Relaxed structures from a DFT study of interstitial F in amorphous InGaZnO4

They can include metastable forms and reference structures, such as a clean host or a free molecule. Learned potentials proposed many of the starting structures, and made any amorphous part.

A periodic cell (FGa24In24O96Zn24, charge -1), relaxed in r2SCAN:
169
Lattice="12.8387 0 0 0 12.8387 0 0 0 12.8387" pbc="T T T"
O 2.443 6.099 0.159
O 12.606 9.384 0.183
In 6.617 12.155 0.18
In 12.663 12.606 0.19
O 6.755 3.817 0.451
O 9.825 6.606 0.485
O 7.04 9.931 0.462
Zn 3.07 10.59 0.481
Zn 11.392 2.782 0.612
O 9.89 9.771 0.631
In 0.814 7.695 0.718
In 8.465 8.241 0.685
O 5.519 1.004 0.754
In 1.667 2.366 0.837
Ga 5.299 2.786 0.813
O 2.758 8.586 0.963
O 5.01 6.164 1.123
Zn 9.376 11.648 1.053
O 4.774 11.222 1.324
O 1.508 11.648 1.305
Zn 8.469 3.558 1.496
O 12.658 1.557 1.574
Ga 3.448 5.229 1.59
O 11.219 11.97 1.625
Zn 11.6 10.026 1.753
Zn 10.873 6.013 2.011
Zn 4.362 0.092 2.071
O 1.975 4.029 2.103
O 10.506 4.048 2.069
O 7.707 12.015 2.071
O 12.742 6.683 2.312
O 2.73 1.175 2.367
O 4.647 3.593 2.448
In 6.26 10.076 2.486
O 7.633 8.291 2.622
Zn 6.102 6.829 2.698
O 7.645 5.286 2.798
Ga 3.115 8.184 2.808
O 7.569 2.325 2.865
Zn 11.748 0.473 3.02
O 2.869 6.34 3.037
Ga 1.792 12.406 2.953
O 4.885 8.512 3.126
Ga 7.588 0.551 3.305
O 1.666 9.044 3.495
F 5.689 0.36 3.563
In 0.848 5.26 3.597
O 10.102 6.79 3.608
O 11.3 9.392 3.562
O 10.29 1.464 3.733
In 3.031 2.808 3.652
Ga 10.678 3.236 3.716
In 6.354 3.873 3.658
Zn 9.306 8.541 3.712
Zn 12.771 8.157 3.828
O 3.163 11.781 4.026
O 0.421 12.767 4.076
Ga 8.78 5.731 4.192
O 12.381 3.713 4.284
O 5.424 5.774 4.331
O 6.184 10.46 4.531
O 9.362 4.054 4.782
O 2.391 4.397 4.818
O 8.209 12.611 4.833
Ga 3.626 5.791 4.933
Zn 2.227 10.243 4.902
O 0.128 6.683 5.029
O 4.146 1.929 5.105
Zn 5.066 8.95 5.143
O 9.001 9.557 5.291
Zn 4.251 12.81 5.298
Zn 9.805 0.732 5.536
O 3.452 7.52 5.46
In 10.985 10.128 5.576
O 6.691 3.745 5.729
O 8.194 6.403 5.817
Ga 7.15 11.396 5.756
O 11.006 12.143 5.86
O 0.588 10.345 6.001
Ga 8.458 3.324 6.235
In 0.185 12.417 6.191
In 12.537 3.234 6.301
O 3.689 9.985 6.259
In 6.184 6.081 6.436
O 10.669 2.467 6.519
O 5.864 12.676 6.451
O 6.164 8.19 6.597
In 4.764 3.088 6.66
O 4.259 5.106 6.699
Zn 8.109 8.626 6.698
O 0.664 1.511 6.758
Ga 12.767 6.481 6.787
O 8.418 1.567 6.929
O 2.722 12.658 6.923
O 0.73 4.787 7.132
O 11.438 8.973 7.242
In 3.032 8.151 7.344
Zn 9.35 6.019 7.38
O 7.484 10.568 7.45
Ga 6.829 0.894 7.61
O 11.252 5.899 7.708
O 0.963 7.713 7.701
Ga 3.29 11.113 7.663
Ga 2.078 1.25 7.888
O 3.112 2.729 7.932
O 8.679 4.227 7.85
Ga 0.245 9.743 7.879
O 6.002 2.447 8.169
Zn 5.932 9.545 8.198
O 8.926 7.693 8.287
O 12.559 11.536 8.257
In 2.327 4.567 8.407
In 9.986 2.248 8.461
O 2.116 9.899 8.486
O 6.24 5.931 8.63
O 2.969 6.437 8.833
O 4.498 8.452 8.894
Zn 10.554 8.723 8.957
O 4.556 11.145 8.967
O 7.146 0.139 9.239
O 11.911 3.149 9.155
Ga 11.747 4.984 9.238
In 6.998 3.916 9.333
Ga 4.727 6.673 9.393
O 10.275 0.451 9.48
O 1.37 0.767 9.517
Ga 1.046 7.528 9.63
In 8.001 11.145 9.599
Ga 11.365 11.827 9.582
O 0.551 5.722 9.738
O 12.62 8.928 9.729
O 9.98 10.527 9.773
O 7.087 9.211 9.96
Zn 5.364 12.625 9.974
O 8.705 2.686 10.089
In 8.066 7.311 10.153
Zn 3.507 9.8 10.173
O 2.222 3.627 10.392
O 3.998 0.995 10.62
O 10.597 5.286 10.626
In 0.19 2.144 10.679
O 5.372 3.844 10.688
O 7.777 5.314 10.816
Ga 2.435 0.031 10.883
Ga 3.876 2.859 10.941
O 10.031 8.084 10.907
O 2.027 8.17 11.074
O 4.574 6.485 11.191
O 6.242 11.333 11.164
Zn 0.695 9.943 11.267
O 12.077 11.376 11.293
In 9.49 1.19 11.392
Zn 9.218 4.151 11.389
O 2.403 11.096 11.353
In 1.223 5.092 11.668
Ga 6.236 9.414 11.682
Zn 10.75 9.843 11.704
Ga 10.854 6.694 11.802
O 4.429 9.213 11.846
O 11.534 1.251 11.865
O 1.449 0.941 12.134
O 7.071 7.572 12.077
In 6.117 5.493 12.21
O 12.605 6.535 12.21
Ga 3.508 7.613 12.233
O 8.615 12.427 12.251
O 0.22 3.47 12.404
O 9.509 2.871 12.782
O 3.629 3.114 12.805

A periodic cell (FGa24In24O96Zn24, charge -1), relaxed in HSE06:
169
Lattice="12.8387 0 0 0 12.8387 0 0 0 12.8387" pbc="T T T"
O 2.451 6.1 0.135
O 12.618 9.373 0.197
In 6.627 12.158 0.189
In 12.658 12.618 0.201
O 6.751 3.821 0.437
O 9.851 6.656 0.494
O 7.027 9.936 0.466
Zn 3.052 10.597 0.492
Zn 11.401 2.797 0.618
O 9.878 9.795 0.633
In 0.817 7.689 0.724
In 8.466 8.263 0.684
O 5.529 0.999 0.753
In 1.674 2.364 0.838
Ga 5.309 2.78 0.809
O 2.752 8.577 0.948
O 5.021 6.14 1.109
Zn 9.373 11.673 1.079
O 4.765 11.222 1.328
O 1.499 11.67 1.318
Zn 8.468 3.547 1.487
O 12.669 1.563 1.572
Ga 3.447 5.24 1.574
O 11.227 11.974 1.63
Zn 11.596 10.031 1.755
Zn 10.871 6.011 2.019
Zn 4.368 0.097 2.072
O 1.996 4.031 2.088
O 10.52 4.044 2.084
O 7.685 12.004 2.091
O 12.761 6.668 2.31
O 2.731 1.187 2.373
O 4.67 3.577 2.449
In 6.252 10.075 2.481
O 7.635 8.29 2.605
Zn 6.107 6.829 2.683
O 7.672 5.263 2.804
Ga 3.12 8.185 2.794
O 7.573 2.317 2.859
Zn 11.756 0.48 3.018
O 2.878 6.345 3.017
Ga 1.787 12.429 2.963
O 4.885 8.518 3.111
Ga 7.566 0.548 3.31
O 1.682 9.039 3.499
F 5.674 0.389 3.573
In 3.056 2.82 3.638
In 6.367 3.874 3.642
In 0.859 5.252 3.592
O 10.102 6.768 3.623
O 11.319 9.376 3.568
O 10.309 1.469 3.749
Ga 10.686 3.237 3.728
Zn 9.305 8.514 3.712
Zn 12.794 8.141 3.834
O 3.145 11.801 4.04
O 0.418 12.778 4.088
Ga 8.791 5.702 4.205
O 12.393 3.712 4.285
O 5.441 5.779 4.303
O 6.193 10.446 4.521
O 9.381 4.036 4.813
O 2.404 4.408 4.785
O 8.191 12.618 4.838
Ga 3.646 5.795 4.909
Zn 2.227 10.252 4.905
O 0.14 6.658 5.033
O 4.107 1.949 5.129
Zn 5.062 8.945 5.138
Zn 4.21 0 5.335
O 9.024 9.516 5.293
Zn 9.803 0.728 5.537
O 3.456 7.514 5.453
In 10.979 10.116 5.566
O 6.68 3.724 5.699
Ga 7.116 11.412 5.75
O 8.191 6.369 5.822
O 10.991 12.118 5.851
O 0.598 10.378 6.018
Ga 8.425 3.328 6.239
In 0.147 12.422 6.191
In 12.562 3.19 6.276
O 3.684 9.966 6.269
In 6.183 6.079 6.417
O 5.862 12.691 6.449
O 10.718 2.423 6.551
O 4.289 5.111 6.642
O 6.17 8.174 6.586
O 0.699 1.484 6.748
In 4.748 3.105 6.663
Zn 8.104 8.622 6.698
Ga 12.781 6.442 6.788
O 8.425 1.579 6.928
O 2.787 12.663 6.975
O 0.71 4.741 7.146
O 11.445 9.013 7.248
In 3.016 8.123 7.333
Zn 9.352 6.016 7.391
O 7.461 10.556 7.429
Ga 6.831 0.91 7.599
O 11.261 5.91 7.722
O 0.961 7.688 7.702
Ga 3.293 11.086 7.675
O 8.681 4.218 7.848
Ga 2.094 1.245 7.901
O 3.103 2.744 7.94
Ga 0.24 9.773 7.883
O 6.011 2.467 8.142
Zn 5.908 9.509 8.187
O 8.925 7.691 8.302
O 12.544 11.557 8.272
In 9.987 2.26 8.464
In 2.275 4.541 8.453
O 2.102 9.884 8.477
O 6.216 5.89 8.596
O 2.979 6.386 8.798
O 4.471 8.412 8.868
Zn 10.55 8.745 8.951
O 4.554 11.103 8.98
O 7.13 0.12 9.21
O 11.892 3.161 9.21
Ga 11.743 4.993 9.248
In 6.989 3.922 9.326
Ga 4.72 6.639 9.37
O 10.287 0.484 9.504
O 1.37 0.792 9.53
In 7.968 11.123 9.537
Ga 1.028 7.536 9.62
Ga 11.345 11.842 9.592
O 0.552 5.724 9.748
O 12.617 8.937 9.727
O 9.947 10.556 9.763
O 7.072 9.203 9.948
Zn 5.359 12.595 9.977
O 8.699 2.694 10.083
In 8.087 7.334 10.174
Zn 3.485 9.771 10.171
O 2.224 3.627 10.417
O 3.992 0.982 10.617
O 10.594 5.329 10.627
In 0.177 2.139 10.699
O 5.372 3.831 10.686
O 7.762 5.337 10.796
Ga 2.423 0.034 10.891
Ga 3.879 2.847 10.947
O 10.037 8.107 10.912
O 2.043 8.169 11.037
O 4.592 6.491 11.175
O 6.286 11.338 11.169
Zn 0.676 9.948 11.275
O 12.053 11.381 11.303
In 9.495 1.221 11.401
Zn 9.216 4.174 11.358
O 2.388 11.1 11.354
In 1.216 5.091 11.674
Ga 6.238 9.422 11.679
Zn 10.72 9.873 11.705
Ga 10.866 6.724 11.809
O 4.436 9.205 11.832
O 11.534 1.253 11.883
O 1.441 0.941 12.142
O 7.093 7.587 12.079
In 6.114 5.488 12.194
O 12.618 6.546 12.205
Ga 3.506 7.612 12.205
O 8.611 12.52 12.328
O 0.233 3.471 12.408
O 9.527 2.912 12.765
O 3.638 3.089 12.806
